Relaxed structures: Zn0.9375Mg0.0625Te/Zn0.1875Cd0.8125Se on GaSb(001)

Each layer is strained to the substrate's lattice, and an alloy is one quasirandom cell.

A superlattice of the two layers (Cd20MgSe24Te24Zn27), relaxed in r2SCAN:
96
Lattice="8.6394 0 0 0 8.6394 0 0 0 36.0601" pbc="T T T"
Zn -0.001 0.003 0.834
Zn 4.321 0.005 0.823
Zn -0.001 4.315 0.819
Zn 4.321 4.315 0.785
Te 2.169 4.328 2.302
Te 6.471 4.324 2.313
Te 2.163 8.631 2.321
Te 6.477 8.636 2.332
Zn 2.162 2.164 3.801
Zn 6.477 2.164 3.823
Zn 2.163 6.476 3.836
Zn 6.477 6.476 3.841
Te 0.015 2.163 5.318
Te 4.304 2.162 5.323
Te 0.004 6.478 5.355
Te 4.316 6.479 5.36
Zn 0.022 0.021 6.851
Zn 4.298 0.021 6.853
Zn 0.022 4.3 6.853
Zn 4.298 4.3 6.856
Te 6.48 0.069 8.334
Te 6.48 4.253 8.333
Te 2.16 0.001 8.406
Te 2.16 4.32 8.404
Zn 2.16 2.162 9.93
Zn 6.479 2.162 9.927
Zn 2.16 6.478 9.935
Mg 6.475 6.479 9.932
Te 0.001 2.163 11.451
Te 4.318 2.167 11.458
Te 0.067 6.476 11.524
Te 4.249 6.471 11.533
Zn 0.02 0.022 12.998
Zn 4.299 0.022 12.999
Zn 0.021 4.298 13.009
Zn 4.299 4.296 13.031
Te 2.159 0.02 14.526
Te 6.479 0.006 14.486
Te 6.494 4.312 14.521
Te 2.144 4.303 14.561
Zn 6.495 2.145 16.035
Zn 2.144 6.495 16.041
Zn 6.496 6.493 16.018
Zn 2.141 2.148 16.072
Te 4.328 2.16 17.523
Te 4.326 6.479 17.504
Te 8.628 2.059 17.583
Te 8.633 6.577 17.563
Cd 8.634 4.324 19.206
Zn 8.633 8.631 19.218
Cd 4.322 4.325 19.282
Cd 4.322 8.634 19.281
Se 2.015 8.636 20.648
Se 6.621 8.635 20.657
Se 2.13 4.321 20.763
Se 6.508 4.322 20.772
Cd 2.073 2.128 22.241
Cd 6.566 2.128 22.247
Cd 2.073 6.509 22.245
Cd 6.566 6.509 22.253
Se 4.318 2.149 23.645
Se 4.318 6.49 23.649
Se 0.002 2.157 23.895
Se 0.003 6.479 23.899
Zn 0.002 -0.001 25.169
Cd 4.32 0.001 25.167
Zn 0.003 4.317 25.179
Cd 4.32 4.318 25.164
Se 2.045 0 26.537
Se 6.597 0 26.535
Se 2.041 4.318 26.566
Se 6.602 4.319 26.564
Cd 2.086 2.143 28.086
Cd 6.556 2.143 28.085
Cd 2.087 6.495 28.084
Cd 6.556 6.496 28.083
Se 4.321 2.159 29.508
Se 4.322 6.48 29.506
Se 0.001 2.046 29.716
Se 0.001 6.593 29.714
Cd 4.321 -0.001 31.043
Cd 4.32 4.32 31.035
Zn 0.003 -0.001 31.103
Cd 0.001 4.32 31.097
Se 2.064 8.637 32.472
Se 6.579 8.638 32.47
Se 2.18 4.322 32.585
Se 6.461 4.321 32.584
Cd 2.148 2.126 34.054
Cd 6.494 2.126 34.052
Cd 2.148 6.514 34.065
Cd 6.493 6.515 34.061
Se 4.322 2.139 35.585
Se 0 2.153 35.613
Se 4.323 6.502 35.588
Se 8.638 6.486 35.615
